Relaxed point defects in Li4NaK27Si32 (R3)

Each is one defect in a periodic cell, named by the atoms that it adds and removes. Nearby atoms may have rearranged, and its site needn't be the most stable one. Unless it was free, the lattice is the bulk crystal's, which may come from another functional.

One Si vacancy (K27Li4NaSi31, charge -2), relaxed in r2SCAN:
63
Lattice="-8.8264 5.0959 7.2386 -8.8264 -5.0959 -7.2386 0 -10.1919 7.2386" pbc="T T T"
Li -8.821 -5.139 -7.135
Si -8.699 -6.462 -4.842
Si -10.065 -4.441 -4.839
Si -7.64 -4.263 -4.809
K -13.27 -2.556 -3.501
Si -8.829 -5.071 -2.904
Si -11.149 -9.075 -0.493
K -8.176 -7.356 -0.455
Si -4.124 -5.005 -0.524
K -11.301 -4.555 -0.506
K -7.176 -3.302 -0.513
Si -11.218 -1.087 -0.497
Li -4.416 -7.631 0.076
K -3.56 -0.667 0.125
Li -8.798 0.029 0.066
K -7.62 -11.799 0.156
K -15.201 -2.836 0.156
Si -5.636 -5.614 1.293
Si -9.874 -2.003 1.327
Si -10.976 -7.524 1.358
Si -4.286 -3.657 1.432
Si -9.892 -9.659 1.471
Si -12.243 -1.925 1.491
Si -12.276 -9.549 1.616
Si -3.229 -5.779 1.607
Si -11.025 0.123 1.611
K -12.958 -5.092 2.747
K -6.716 -1.702 2.716
K -6.945 -8.426 2.793
K -3.162 -8.807 3.426
K -14.919 -8.169 3.392
K -8.31 1.44 3.536
K -17.506 -4.979 3.633
K -13.099 2.478 3.75
K -9.149 -11.801 4.023
K -2.812 -1.937 4.007
K -14.512 -1.446 4.018
K -10.861 -8.459 4.569
K -4.906 -4.984 4.557
Na -8.807 -4.6 4.634
K -10.822 -1.63 4.579
Si -5.55 -0.508 5.71
Si -6.524 -10.258 5.756
Si -14.468 -4.426 5.826
Si -7.695 -1.47 5.798
Si -5.371 -8.171 5.881
Si -13.324 -6.514 5.93
Si -7.737 -8.141 6.029
Si -12.03 -4.518 6.005
K -14.009 -9.528 7.278
K -2.445 -7.31 7.286
Li -4.566 -2.412 7.282
K -9.771 1.27 7.254
Si -6.389 -9.033 7.861
K -10.429 -6.878 7.885
K -6.523 -5.546 7.86
Si -13.426 -5.168 7.9
Si -6.696 -1.041 7.913
K -9.566 -2.833 8.036
Si -8.831 -5.193 10.355
Si -9.951 -6.068 12.268
Si -7.537 -5.734 12.275
Si -9.027 -3.804 12.289

One Si vacancy (K27Li4NaSi31, charge -4), relaxed in r2SCAN:
63
Lattice="-8.8264 5.0959 7.2386 -8.8264 -5.0959 -7.2386 0 -10.1919 7.2386" pbc="T T T"
Si -8.592 -6.449 -4.873
Si -10.053 -4.428 -4.855
K -8.773 -10.137 -3.549
Si -8.163 -4.636 -3.369
K -4.447 -2.583 -3.257
K -10.99 -4.451 -0.816
K -8.135 -7.254 -0.75
Si -11.084 -9.186 -0.568
Si -4.037 -5.091 -0.529
K -7.129 -3.343 -0.485
Si -11.3 -0.96 -0.503
Li -13.197 -7.603 0.036
Li -4.425 -7.699 0.071
K -15.219 -2.829 0.134
Li -8.842 0.028 0.077
Li -0.101 -0.037 0.118
K -7.695 -11.933 0.324
K -3.564 -0.587 0.278
Si -10.861 -7.503 1.197
Si -9.9 -2.003 1.241
Si -5.575 -5.716 1.268
Si -9.833 -9.627 1.414
Si -4.3 -3.722 1.419
Si -12.249 -1.979 1.435
Si -12.207 -9.529 1.563
Si -3.157 -5.805 1.616
Si -11.092 0.096 1.675
K -6.992 -8.429 2.79
K -12.638 -5.09 2.784
K -6.818 -1.791 2.808
K -3.206 -8.797 3.378
K -14.883 -8.22 3.44
K -8.497 1.658 3.397
K -4.402 2.337 3.596
K -9.201 -11.764 4.03
K -2.68 -1.963 3.961
K -14.43 -1.514 3.986
Na -8.782 -5.14 4.282
K -10.891 -8.428 4.529
K -4.85 -5.101 4.528
K -10.687 -1.75 4.544
Si -6.548 -10.293 5.843
Si -14.544 -4.503 5.825
Si -5.398 -0.548 5.808
Si -5.422 -8.198 5.929
Si -7.783 -0.531 5.924
Si -13.376 -6.578 5.978
Si -7.785 -8.167 6.065
Si -12.102 -4.572 6.075
Si -6.688 -2.629 6.054
K -2.467 -7.363 7.307
K -9.963 1.655 7.373
K -14.235 -9.557 7.63
K -6.489 -5.588 7.841
K -9.535 -2.824 7.823
Si -6.438 -9.04 7.929
K -10.539 -6.887 7.911
Si -13.581 -5.219 7.935
Si -6.544 -1.03 7.907
Si -8.816 -5.081 10.309
Si -10.042 -5.931 12.19
Si -7.628 -5.706 12.296
Si -9.047 -3.723 12.281

One interstitial Si atom (K27Li4NaSi33, charge +2), relaxed in r2SCAN:
65
Lattice="-8.8264 5.0959 7.2386 -8.8264 -5.0959 -7.2386 0 -10.1919 7.2386" pbc="T T T"
Li -8.788 -5.104 -7.185
Si -8.742 -6.49 -4.851
Si -10.07 -4.454 -4.901
Si -7.632 -4.313 -4.88
K -8.828 -10.194 -3.597
K -13.158 -2.398 -3.247
Si -8.836 -5.042 -2.957
K -8.115 -7.42 -0.765
K -7.189 -3.221 -0.653
K -11.175 -4.621 -0.567
Si -4.298 -5.018 -0.543
Si -11.103 -1.214 -0.483
Si -11.061 -9.007 -0.446
K -7.525 -11.875 0.109
Li -13.165 -7.502 0.13
K -3.357 -0.752 0.127
K -15.328 -2.812 0.182
Li -8.898 -0.174 0.2
Si -5.785 -5.602 1.29
Si -9.742 -9.608 1.444
Si -10.732 -7.441 1.386
Si -4.433 -3.638 1.406
Si -9.894 -2.216 1.38
Si -12.271 -1.989 1.443
Si -3.372 -5.767 1.587
Si -12.088 -9.423 1.742
Si -10.959 -0.032 1.674
K -6.781 -8.649 2.267
Na -8.674 -5.377 2.586
K -12.794 -5.077 2.806
K -6.866 -1.902 2.956
K -3.161 -8.74 3.38
K -14.895 -8.033 3.515
K -8.405 1.637 3.483
K -13.054 2.107 3.669
K -9.251 -11.858 3.863
K -2.854 -1.914 3.964
K -14.54 -1.537 3.954
K -4.745 -4.971 4.572
K -10.748 -1.726 4.633
K -10.727 -8.424 4.672
Si -7.399 -7.274 5.119
Si -7.1 -9.648 5.554
Si -14.41 -4.505 5.769
Si -5.472 -0.497 5.806
Si -13.219 -6.565 5.946
Si -11.971 -4.55 6.02
Si -7.848 -0.548 5.96
Si -6.665 -2.6 6.083
Si -5.468 -8.001 6.311
K -13.953 -9.576 7.221
Li -13.229 -2.552 7.224
Si -7.793 -7.954 7.279
K -2.274 -7.226 7.308
K -10.089 1.509 7.279
Si -6.288 -9.612 7.836
K -9.565 -2.814 7.85
Si -13.407 -5.186 7.868
Si -6.58 -1.028 7.927
K -6.329 -5.162 8.117
K -10.703 -6.816 8.208
Si -8.813 -5.056 10.292
Si -9.967 -5.963 12.165
Si -7.551 -5.642 12.226
Si -9.034 -3.707 12.247

One interstitial Si atom (K27Li4NaSi33, charge -2), relaxed in r2SCAN:
65
Lattice="-8.8264 5.0959 7.2386 -8.8264 -5.0959 -7.2386 0 -10.1919 7.2386" pbc="T T T"
Li -8.826 -5.122 -7.217
Si -8.677 -6.487 -4.904
Si -10.097 -4.522 -4.936
Si -7.679 -4.261 -4.916
K -13.135 -2.715 -3.551
K -4.453 -2.606 -3.612
Si -8.832 -5.071 -2.99
Si -11.135 -9.236 -0.485
K -8.179 -7.47 -0.548
Si -4.214 -4.931 -0.499
K -7.21 -3.224 -0.53
Si -11.26 -1.115 -0.488
K -10.767 -4.65 -0.151
K -7.573 -11.75 0.085
Li -13.251 -7.701 0.139
Li -4.453 -7.55 0.091
K -15.202 -2.866 0.1
K -3.666 -0.653 0.066
Li -8.881 0.036 0.089
Si -10.992 -7.708 1.411
Si -5.666 -5.346 1.374
Si -9.943 -1.856 1.433
Si -9.878 -9.771 1.484
Si -4.116 -3.555 1.479
Si -12.311 -1.942 1.488
Si -12.263 -9.806 1.592
Si -3.268 -5.786 1.636
Si -11.254 0.196 1.571
Si -7.878 -5.383 1.966
K -7.002 -8.43 2.822
K -12.694 -5.066 2.811
K -6.9 -2.147 2.852
K -3.213 -8.769 3.409
K -14.823 -8.204 3.37
K -8.492 1.514 3.355
K -0.111 -5.037 3.592
K -9.2 -11.881 3.992
K -14.52 -1.362 3.995
K -2.789 -1.935 4.075
K -10.843 -8.566 4.586
K -4.936 -5.117 4.563
K -10.832 -1.604 4.602
Na -8.681 -5.193 4.721
Si -6.692 -10.204 5.72
Si -14.334 -4.36 5.737
Si -5.47 -0.683 5.825
Si -13.266 -6.484 5.918
Si -5.42 -8.21 5.955
Si -7.846 -0.599 5.954
Si -7.779 -8.07 6.15
Si -11.927 -4.514 6.073
Si -6.783 -2.71 6.204
K -14.084 -9.538 7.161
K -2.395 -7.425 7.195
K -10.04 1.587 7.214
Si -6.455 -9.142 7.902
Si -13.441 -5.12 7.873
K -10.529 -6.887 7.959
K -6.448 -5.707 8.012
K -9.587 -2.768 7.979
Si -6.608 -1.039 7.956
Si -8.852 -5.13 10.275
Si -10.002 -5.939 12.193
Si -7.574 -5.763 12.179
Si -8.942 -3.74 12.204

One interstitial Si atom (K27Li4NaSi33, charge -4), relaxed in r2SCAN:
65
Lattice="-8.8264 5.0959 7.2386 -8.8264 -5.0959 -7.2386 0 -10.1919 7.2386" pbc="T T T"
Li -8.823 -5.113 -7.186
Si -7.694 -4.22 -4.956
Si -10.085 -4.678 -4.866
Si -8.492 -6.521 -4.799
Si -8.706 -5.022 -2.952
Si -10.448 -9.456 -0.745
K -7.896 -7.243 -0.474
K -11.091 -4.424 -0.452
Si -4.17 -4.907 -0.395
Si -11.238 -1.07 -0.341
K -7.231 -3.314 -0.246
K -7.754 -11.612 0.068
Li -13.256 -7.343 0.075
K -15.13 -2.753 0.127
K -3.694 -0.81 0.096
Li -8.896 -0.027 0.129
Li -4.358 -7.585 0.156
Si -12.382 -9.463 0.734
Si -10.811 -7.564 0.795
Si -5.51 -5.684 1.513
Si -3.066 -5.721 1.613
Si -12.29 -1.943 1.61
Si -9.935 -1.895 1.576
Si -10.097 -9.712 1.663
Si -4.273 -3.674 1.654
Si -11.22 0.179 1.74
Si -12.109 -10.749 2.695
K -7.144 -8.399 2.875
K -12.503 -5.089 2.869
K -6.855 -1.921 3.007
K -14.672 -8.413 3.244
K -3.188 -8.681 3.4
K -8.586 1.566 3.38
K -4.74 -12.534 3.527
K -17.328 -5.003 3.647
K -4.56 1.825 3.593
K -9.364 -11.88 4.049
K -14.394 -1.251 4.041
K -2.571 -2.105 4.208
Na -8.716 -5.045 4.421
K -10.817 -8.377 4.584
K -10.787 -1.642 4.745
K -4.745 -5.095 4.805
Si -6.717 -10.375 5.74
Si -14.375 -4.297 5.792
Si -5.472 -0.539 5.835
Si -13.326 -6.422 5.942
Si -5.435 -8.374 5.969
Si -7.844 -0.486 5.979
Si -7.783 -8.216 6.181
Si -11.976 -4.483 6.202
Si -6.742 -2.6 6.264
K -14.038 -9.515 7.058
K -2.435 -7.507 7.317
K -9.989 1.682 7.32
Si -6.446 -9.341 7.915
K -10.528 -6.886 7.884
Si -13.597 -5.12 7.944
K -9.473 -2.817 7.978
Si -6.582 -0.881 7.981
K -6.355 -5.877 8.125
Si -8.883 -5.186 10.309
Si -7.642 -5.824 12.227
Si -8.886 -3.728 12.196
Si -10.081 -5.856 12.255

One interstitial Si atom (K27Li4NaSi33, charge -1, atomic moments summing to 0.4 μB), relaxed in r2SCAN:
65
Lattice="-8.8264 5.0959 7.2386 -8.8264 -5.0959 -7.2386 0 -10.1919 7.2386" pbc="T T T"
Si -8.692 -6.508 -4.892
Si -10.118 -4.541 -4.924
Si -7.701 -4.28 -4.908
K -8.85 -10.142 -3.601
K -13.142 -2.722 -3.526
Si -8.849 -5.087 -2.98
K -8.153 -7.422 -0.556
K -7.212 -3.224 -0.586
Si -11.108 -9.199 -0.488
Si -4.222 -4.96 -0.528
Si -11.249 -1.142 -0.496
K -10.855 -4.64 -0.225
Li -0.008 -0.032 0.029
K -7.56 -11.764 0.095
Li -13.255 -7.704 0.132
Li -4.401 -7.594 0.073
K -15.214 -2.877 0.101
K -3.68 -0.646 0.068
Li -8.882 0.031 0.075
Si -5.659 -5.507 1.306
Si -10.963 -7.657 1.397
Si -4.246 -3.597 1.443
Si -9.938 -1.899 1.416
Si -9.822 -9.721 1.462
Si -12.309 -1.963 1.479
Si -12.201 -9.752 1.617
Si -11.221 0.159 1.57
Si -3.274 -5.751 1.658
Si -7.856 -5.257 2.005
K -6.982 -8.409 2.833
K -12.723 -5.076 2.806
K -6.905 -1.983 2.866
K -3.202 -8.777 3.428
K -14.826 -8.211 3.389
K -8.504 1.547 3.365
K -9.213 -11.877 3.969
K -14.522 -1.384 3.97
K -2.804 -1.974 4.054
K -10.853 -8.574 4.599
K -4.947 -5.112 4.569
K -10.834 -1.618 4.586
Na -8.687 -5.184 4.821
Si -6.69 -10.189 5.713
Si -14.328 -4.375 5.747
Si -5.49 -0.703 5.819
Si -13.261 -6.497 5.929
Si -5.413 -8.196 5.953
Si -7.867 -0.605 5.958
Si -7.778 -8.054 6.14
Si -11.918 -4.531 6.066
Si -6.81 -2.726 6.19
K -14.073 -9.559 7.175
K -2.382 -7.399 7.206
K -10.063 1.597 7.219
Si -6.468 -9.121 7.893
Si -13.42 -5.129 7.882
K -10.511 -6.898 7.969
K -6.409 -5.7 8.047
K -9.599 -2.773 8.004
Si -6.623 -1.067 7.951
Si -8.85 -5.131 10.284
K -13.276 -7.667 10.816
Si -10.004 -5.938 12.202
Si -7.575 -5.756 12.193
Si -8.947 -3.737 12.213

One interstitial Si atom (K27Li4NaSi33, charge -3, atomic moments summing to 0.3 μB), relaxed in r2SCAN:
65
Lattice="-8.8264 5.0959 7.2386 -8.8264 -5.0959 -7.2386 0 -10.1919 7.2386" pbc="T T T"
Li -8.817 -5.121 -7.189
Si -7.69 -4.22 -4.96
Si -10.08 -4.684 -4.878
Si -8.484 -6.523 -4.816
Si -8.707 -5.034 -2.963
Si -10.397 -9.418 -0.714
K -7.869 -7.217 -0.519
K -11.107 -4.45 -0.499
Si -4.23 -4.914 -0.382
K -7.249 -3.286 -0.308
Si -11.202 -1.104 -0.346
K -7.711 -11.608 0.082
Li -13.255 -7.357 0.052
K -15.158 -2.802 0.108
K -3.711 -0.77 0.085
Li -8.898 -0.017 0.137
Li -4.355 -7.578 0.165
Si -12.351 -9.448 0.741
Si -10.785 -7.548 0.845
Si -5.557 -5.656 1.536
Si -3.12 -5.698 1.641
Si -4.31 -3.642 1.642
Si -12.294 -1.979 1.579
Si -9.93 -1.948 1.576
Si -10.093 -9.714 1.696
Si -11.198 0.127 1.75
Si -12.133 -10.743 2.702
K -7.141 -8.418 2.837
K -12.523 -5.113 2.834
K -6.859 -1.875 2.964
K -14.683 -8.415 3.268
K -3.188 -8.688 3.424
K -8.585 1.578 3.399
K -4.716 -12.563 3.542
K -4.553 1.811 3.563
K -17.312 -5.009 3.67
K -9.385 -11.901 4.046
K -14.394 -1.25 4.004
K -2.553 -2.126 4.184
K -10.823 -8.385 4.579
Na -8.667 -4.999 4.72
K -10.85 -1.592 4.744
K -4.663 -5.088 4.81
Si -6.741 -10.305 5.707
Si -14.308 -4.287 5.767
Si -5.52 -0.591 5.804
Si -13.304 -6.432 5.929
Si -5.437 -8.32 5.951
Si -7.892 -0.547 5.962
Si -7.795 -8.154 6.16
Si -11.915 -4.504 6.166
Si -6.772 -2.657 6.238
K -14.014 -9.554 7.041
K -2.415 -7.488 7.321
K -10.02 1.674 7.324
Si -6.471 -9.264 7.887
Si -13.509 -5.109 7.919
K -10.544 -6.922 7.952
Si -6.619 -0.954 7.955
K -9.507 -2.779 8.057
K -6.336 -5.836 8.152
Si -8.89 -5.183 10.314
Si -7.645 -5.82 12.227
Si -8.903 -3.732 12.206
Si -10.083 -5.869 12.258

K in place of one Si atom (K28Li4NaSi31, charge +1, atomic moments summing to 0.7 μB), relaxed in r2SCAN:
64
Lattice="-8.8264 5.0959 7.2386 -8.8264 -5.0959 -7.2386 0 -10.1919 7.2386" pbc="T T T"
Li -8.775 -5.092 -7.146
Si -8.581 -6.495 -4.864
Si -10.033 -4.529 -4.856
Si -7.611 -4.268 -4.824
K -4.42 -2.551 -3.568
K -13.159 -2.543 -3.58
Si -8.771 -5.119 -2.918
K -7.225 -3.246 -0.505
K -8.019 -7.331 -0.418
Si -4.292 -4.911 -0.423
K -11.138 -4.696 -0.432
Si -11.081 -1.354 -0.397
Si -10.911 -8.944 -0.322
K -15.174 -2.992 0.022
K -3.675 -0.543 0.037
Li -4.393 -7.575 0.133
K -7.485 -11.784 0.171
Li -13.093 -7.58 0.229
Si -5.653 -5.62 1.469
Si -4.447 -3.562 1.542
Si -9.785 -2.058 1.522
Si -9.769 -9.687 1.624
Si -3.229 -5.618 1.647
Si -12.178 -2.049 1.585
Si -11.022 0.038 1.609
Si -12.157 -9.605 1.662
Si -10.847 -7.554 1.68
K -6.487 -1.071 2.605
K -6.846 -8.52 2.788
K -13.05 -5.04 2.762
K -3.136 -8.709 3.442
K -14.827 -8.126 3.48
K -8.536 1.672 3.508
K -17.455 -4.993 3.667
K -7.816 -3.929 3.711
K -9.039 -11.921 4.033
K -2.67 -1.987 3.977
K -14.471 -1.415 4.026
Na -10.173 -6.26 4.398
K -11.096 -9.118 4.75
K -4.405 -5.007 4.697
K -10.904 -1.445 4.684
Si -5.428 -0.905 5.732
Si -6.668 -10.03 5.798
Si -14.32 -4.458 5.799
Si -7.785 -0.893 5.8
Si -5.459 -7.972 5.873
Si -7.86 -7.903 5.942
Si -13.096 -6.511 5.945
Si -11.909 -4.423 6.052
Li -8.834 -10.111 7.34
K -13.964 -9.625 7.337
K -2.34 -7.306 7.304
K -10.019 1.6 7.261
Si -6.58 -8.69 7.84
Si -6.589 -1.271 7.802
K -6.491 -5.369 7.94
Si -13.302 -5.16 7.902
K -9.6 -2.718 8.007
K -10.41 -6.866 8.066
Si -8.797 -5.028 10.355
Si -9.955 -5.869 12.262
Si -7.524 -5.648 12.269
Si -8.938 -3.653 12.295

K in place of one Si atom (K28Li4NaSi31, charge -1, atomic moments summing to 0.7 μB), relaxed in r2SCAN:
64
Lattice="-8.8264 5.0959 7.2386 -8.8264 -5.0959 -7.2386 0 -10.1919 7.2386" pbc="T T T"
Li -8.792 -5.105 -7.17
Si -8.659 -6.454 -4.866
Si -10.073 -4.472 -4.865
Si -7.651 -4.233 -4.847
K -13.199 -2.912 -3.336
Si -8.815 -5.06 -2.933
K -7.183 -3.127 -0.695
K -8 -7.394 -0.644
K -11.321 -4.633 -0.624
Si -11.155 -1.133 -0.554
Si -10.971 -9.032 -0.48
Si -4.283 -4.978 -0.545
Li -13.23 -7.678 0.13
Li -4.443 -7.579 0.112
K -15.304 -3.078 0.119
K -3.606 -0.582 0.126
Li -8.813 0.045 0.097
K -7.492 -11.763 0.153
Si -10.74 -7.415 1.307
Si -5.846 -5.488 1.266
Si -9.9 -2.153 1.273
Si -9.639 -9.528 1.449
Si -4.477 -3.552 1.368
Si -12.276 -2.038 1.354
Si -3.454 -5.671 1.639
Si -11.029 -0.024 1.619
Si -12.001 -9.448 1.706
Na -8.855 -5.034 2.264
K -12.81 -5.113 2.832
K -6.863 -1.698 2.815
K -6.843 -8.316 2.911
K -3.219 -8.798 3.542
K -14.814 -8.113 3.496
K -8.463 1.521 3.543
K -17.302 -4.911 3.677
K -13.223 2.514 3.655
K -9.203 -11.758 3.931
K -2.801 -2.005 3.946
K -14.459 -1.41 3.907
K -10.648 -8.289 4.612
K -4.746 -5.003 4.614
K -10.866 -1.672 4.572
Si -5.556 -0.869 5.738
Si -6.604 -10.056 5.778
Si -14.279 -4.403 5.826
K -8.153 -4.273 5.906
Si -7.89 -0.835 5.984
Si -5.325 -8.071 6.121
Si -13.175 -6.498 6.061
Si -11.871 -4.509 6.203
Si -7.687 -7.922 6.288
K -13.987 -9.624 7.198
K -2.277 -7.238 7.313
K -10.099 1.537 7.267
Si -6.663 -1.36 7.937
Si -6.408 -9.1 7.998
Si -13.418 -5.102 7.994
K -10.486 -6.937 8.08
K -9.711 -2.525 8.362
K -6.155 -5.82 8.537
Si -8.855 -5.096 10.323
Si -7.544 -5.716 12.217
Si -9.966 -5.948 12.256
Si -8.958 -3.718 12.26

K in place of one Si atom (K28Li4NaSi31, charge -3), relaxed in r2SCAN:
64
Lattice="-8.8264 5.0959 7.2386 -8.8264 -5.0959 -7.2386 0 -10.1919 7.2386" pbc="T T T"
Li -8.795 -5.073 -7.149
Si -8.642 -6.446 -4.851
Si -10.064 -4.472 -4.822
Si -7.643 -4.22 -4.823
K -4.435 -2.547 -3.557
Si -8.788 -5.067 -2.906
Si -4.205 -4.96 -0.564
Si -11.238 -1.053 -0.577
Si -10.951 -9.135 -0.458
K -8.048 -7.383 -0.53
K -11.292 -4.609 -0.542
K -7.184 -3.218 -0.546
Li -13.26 -7.732 0.109
Li -4.448 -7.588 0.099
K -15.265 -3.04 0.095
Li -8.839 0.05 0.092
K -7.589 -11.735 0.151
K -3.594 -0.648 0.171
Si -9.917 -2.05 1.244
Si -10.837 -7.48 1.313
Si -5.719 -5.582 1.288
Si -4.421 -3.613 1.415
Si -12.28 -1.974 1.367
Si -9.691 -9.559 1.537
Si -3.289 -5.693 1.547
Si -11.084 0.078 1.58
Si -12.072 -9.546 1.674
Na -8.975 -5.078 2.566
K -12.863 -5.085 2.817
K -6.838 -1.685 2.837
K -6.876 -8.341 2.951
K -14.825 -8.13 3.42
K -3.197 -8.775 3.451
K -8.562 1.57 3.511
K -17.337 -5.002 3.572
K -14.444 -1.426 3.946
K -4.477 2.148 3.939
K -9.222 -11.777 4.006
K -2.793 -1.997 4.017
K -10.776 -1.686 4.546
K -10.695 -8.252 4.597
K -4.517 -5.172 4.557
Si -6.579 -10.174 5.818
Si -14.408 -4.4 5.845
K -7.578 -3.954 5.76
Si -5.5 -0.901 5.753
Si -7.881 -0.642 5.931
Si -13.267 -6.478 6.014
Si -5.326 -8.162 6.092
Si -11.987 -4.482 6.163
Si -7.677 -8.022 6.27
K -14.036 -9.556 7.207
K -10.033 1.59 7.245
K -2.326 -7.31 7.367
Si -6.63 -1.275 7.9
Si -6.373 -9.162 8.006
K -10.472 -6.84 7.95
Si -13.507 -5.131 7.982
K -9.639 -2.612 8.104
K -6.236 -5.89 8.494
Si -8.895 -5.054 10.344
Si -7.582 -5.686 12.231
Si -9.999 -5.872 12.294
Si -8.961 -3.658 12.268

K in place of one Si atom (K28Li4NaSi31, charge +2, atomic moments summing to 0.3 μB), relaxed in r2SCAN:
64
Lattice="-8.8264 5.0959 7.2386 -8.8264 -5.0959 -7.2386 0 -10.1919 7.2386" pbc="T T T"
Si -8.665 -6.503 -4.739
Si -10.065 -4.471 -4.7
Si -7.778 -4.361 -4.562
K -8.014 -7.465 -0.923
K -11.296 -4.591 -0.914
K -7.177 -3.188 -0.9
Si -11.047 -9.086 -0.685
Si -4.264 -5.023 -0.688
Si -11.178 -1.152 -0.676
K -7.441 -11.785 0.104
K -15.325 -2.977 0.081
K -3.717 -0.52 0.114
Li -0.033 -0.056 0.071
Si -10.824 -7.427 1.075
Si -5.808 -5.646 1.08
Si -9.86 -2.183 1.086
Si -9.681 -9.51 1.232
Si -4.559 -3.623 1.23
Si -12.236 -2.13 1.234
Si -12.05 -9.475 1.503
Si -3.421 -5.702 1.496
Si -11.017 -0.097 1.513
K -8.832 -5.09 2.425
K -6.723 -8.554 2.648
K -12.883 -5.182 2.648
K -6.871 -1.549 2.65
K -3.159 -8.771 3.414
K -14.847 -8.16 3.418
K -8.46 1.645 3.408
K -13.262 -12.555 3.73
K -0.105 -5.182 3.719
K -9.2 -11.619 3.794
K -2.953 -2.123 3.783
K -14.312 -1.542 3.794
K -13.041 2.496 3.763
K -10.792 -8.467 4.447
K -4.904 -5.101 4.444
K -10.78 -1.701 4.452
Si -6.658 -10.075 5.657
Si -14.223 -4.493 5.664
Si -5.595 -0.746 5.653
Na -8.823 -5.101 5.754
Si -5.371 -8.088 5.888
Si -7.752 -7.92 5.937
Si -13.153 -6.604 5.901
Si -11.81 -4.629 5.939
Si -6.916 -2.768 5.938
Si -7.958 -0.621 5.882
Li -8.842 -10.139 7.182
K -2.368 -7.282 7.235
Li -13.201 -2.562 7.179
Li -4.442 -2.584 7.175
K -10.151 1.583 7.24
K -13.972 -9.601 7.267
Si -6.541 -8.909 7.8
Si -13.27 -5.172 7.808
Si -6.666 -1.223 7.797
K -6.291 -5.574 8.046
K -9.683 -2.664 8.045
K -10.498 -7.043 8.058
Si -8.814 -5.076 10.343
Si -9.971 -5.93 12.26
Si -7.548 -5.693 12.271
Si -8.972 -3.704 12.288

K in place of one Si atom (K28Li4NaSi31, charge -2, atomic moments summing to 0.3 μB), relaxed in r2SCAN:
64
Lattice="-8.8264 5.0959 7.2386 -8.8264 -5.0959 -7.2386 0 -10.1919 7.2386" pbc="T T T"
Li -8.795 -5.094 -7.171
Si -8.632 -6.453 -4.873
Si -10.072 -4.491 -4.862
Si -7.653 -4.217 -4.846
Si -8.806 -5.066 -2.934
K -7.194 -3.143 -0.671
K -7.999 -7.395 -0.628
K -11.328 -4.657 -0.602
Si -11.185 -1.133 -0.572
Si -10.927 -9.058 -0.45
Si -4.297 -4.966 -0.535
K -7.506 -11.748 0.145
Li -4.45 -7.573 0.109
K -15.289 -3.147 0.069
K -3.623 -0.597 0.137
Li -8.834 0.055 0.095
Li -13.219 -7.735 0.153
Si -10.735 -7.433 1.33
Si -5.841 -5.505 1.294
Si -9.913 -2.136 1.257
Si -12.284 -2.035 1.345
Si -4.492 -3.557 1.393
Si -9.606 -9.53 1.493
Si -3.437 -5.662 1.63
Si -11.054 -0.009 1.598
Si -11.974 -9.483 1.723
Na -8.873 -5.041 2.322
K -12.817 -5.114 2.832
K -6.884 -1.674 2.834
K -6.828 -8.326 2.929
K -3.199 -8.742 3.519
K -14.811 -8.112 3.481
K -4.425 -12.709 3.636
K -17.257 -4.954 3.587
K -8.537 1.542 3.561
K -9.244 -11.774 3.941
K -14.444 -1.407 3.901
K -4.444 2.052 3.889
K -2.788 -2.02 3.975
K -10.648 -8.273 4.623
K -4.665 -5.012 4.636
K -10.845 -1.658 4.574
Si -5.558 -1.031 5.737
Si -6.615 -10.067 5.796
Si -14.297 -4.403 5.834
K -7.913 -4.123 5.864
Si -7.939 -0.771 5.962
Si -5.324 -8.086 6.127
Si -13.194 -6.496 6.066
Si -11.887 -4.506 6.195
Si -7.683 -7.919 6.287
K -14.012 -9.631 7.187
K -10.102 1.575 7.248
K -2.276 -7.252 7.337
Si -6.632 -1.407 7.9
Si -6.42 -9.096 8.009
Si -13.424 -5.1 8
K -10.466 -6.897 8.059
K -9.709 -2.531 8.254
K -6.162 -5.816 8.556
Si -8.881 -5.049 10.33
Si -7.576 -5.697 12.217
Si -9.994 -5.887 12.27
Si -8.954 -3.669 12.265

Si in place of one K atom (K26Li4NaSi33, charge +1), relaxed in r2SCAN:
64
Lattice="-8.8264 5.0959 7.2386 -8.8264 -5.0959 -7.2386 0 -10.1919 7.2386" pbc="T T T"
Li -8.83 -5.105 -7.173
Si -8.67 -6.528 -4.874
Si -10.119 -4.565 -4.856
Si -7.702 -4.289 -4.883
Si -8.807 -5.122 -2.946
K -7.179 -3.266 -0.566
Si -11.007 -9.122 -0.477
K -8.099 -7.331 -0.51
Si -4.146 -5.027 -0.528
K -11.145 -4.648 -0.539
Si -11.289 -1.237 -0.55
K -15.265 -2.914 0.05
Li -13.21 -7.719 0.101
Li -4.301 -7.536 0.126
K -3.697 -0.646 0.103
Li -8.896 0.023 0.056
K -7.582 -11.836 0.196
Si -5.621 -5.688 1.321
Si -9.94 -2.067 1.293
Si -10.846 -7.576 1.405
Si -4.399 -3.666 1.412
Si -12.319 -2.063 1.441
Si -9.725 -9.668 1.466
Si -11.178 0.03 1.521
Si -12.099 -9.653 1.638
Si -3.199 -5.717 1.611
K -12.693 -5.113 2.673
K -6.886 -1.698 2.799
K -7.006 -8.341 2.902
K -8.76 1.865 3.013
K -14.825 -8.235 3.357
K -3.157 -8.682 3.514
K -12.876 2.514 3.598
K -0.228 -5.069 3.653
K -4.438 2.355 3.713
K -14.475 -1.297 3.909
K -9.197 -11.903 3.979
K -2.799 -2.028 3.956
K -10.722 -1.556 4.509
K -4.774 -5.082 4.619
K -10.762 -8.68 4.68
Na -8.637 -5.229 5.349
Si -6.689 -10.155 5.715
Si -14.141 -4.464 5.815
Si -5.459 -0.773 5.751
Si -5.4 -8.163 5.947
Si -7.822 -0.584 5.904
Si -13.137 -6.579 5.989
Si -11.762 -4.565 6.118
Si -6.824 -2.759 6.099
Si -7.777 -8.018 6.162
K -14.074 -9.672 7.213
K -10.041 1.647 7.18
K -2.389 -7.381 7.292
Si -11.322 -6.438 7.599
Si -6.452 -9.063 7.888
Si -6.585 -1.131 7.884
Si -13.308 -5.127 7.962
K -6.387 -5.686 8.141
K -9.517 -2.689 8.054
Si -8.912 -5.002 10.306
Si -7.578 -5.697 12.166
Si -9.997 -5.817 12.263
Si -8.905 -3.637 12.266
